Relaxed point defects in WS4 (C2/c)

Each is one defect in a periodic cell, named by the atoms that it adds and removes. Nearby atoms may have rearranged, and its site needn't be the most stable one. Unless it was free, the lattice is the bulk crystal's, which may come from another functional.

One W vacancy (S48W11), relaxed in r2SCAN+rVV10:
59
Lattice="-10.9768 0 1.2764 27.4419 -10.1779 -3.1909 -12.5517 0 14.0646" pbc="T T T"
S 12.663 -7.135 -0.947
S 15.631 -8.681 -0.466
S 7.281 -3.766 -0.239
W 10.809 -6.121 -0.023
W 5.404 -2.772 0.67
S 14.55 -9.84 0.938
S 9.779 -8.391 1.212
S 0.347 -4.06 1.323
S 8.98 -6.51 1.645
S 17.728 -9.937 1.739
S -9.238 -0.496 1.655
S 4.329 -5.002 1.901
S -5.113 -0.692 1.987
S 12.054 -6.434 2.19
S 3.569 -3.112 2.334
S -1.312 -1.578 2.498
S 11.36 -8.356 2.621
W 15.888 -9.517 3.233
S 5.896 -5.002 3.327
W 10.236 -6.157 3.873
S -4.347 -3.093 4.169
S 4.31 -7.463 4.398
S 8.409 -7.235 4.79
S 17.385 -9.561 4.974
S -1.258 -4.096 5.134
S -10.64 -1.529 5.192
S 2.953 -3.802 5.482
W -6.172 -2.77 5.838
S -6.663 -0.702 5.76
W 10.08 -7.387 6.377
S 10.585 -9.456 6.458
S 0.943 -6.344 6.724
S 5.141 -6.064 7.082
S -13.459 -0.405 7.271
S -4.508 -2.928 7.43
S 8.244 -7.021 8.022
S 3.557 -8.518 8.31
W -6.348 -3.999 8.34
S -1.966 -5.128 8.865
W -11.885 -0.543 8.937
S -11.295 -2.598 8.986
S -7.479 -1.827 9.593
S 5.179 -8.564 9.706
S 0.322 -7.053 9.883
S -8.18 -3.743 10.022
S 8.946 -9.422 10.206
S -0.419 -5.149 10.313
S 13.386 -9.472 10.55
S -5.128 -3.686 10.574
S -13.706 -0.206 10.635
S 3.591 -6.126 11.007
S -5.893 -1.795 11.008
S -10.59 -0.289 11.137
W -1.545 -7.344 11.532
W -6.939 -4.044 12.257
S -3.396 -6.298 12.436
S -12.953 -2.626 12.717
W -12.252 -0.618 12.878
S -8.81 -3.016 13.147
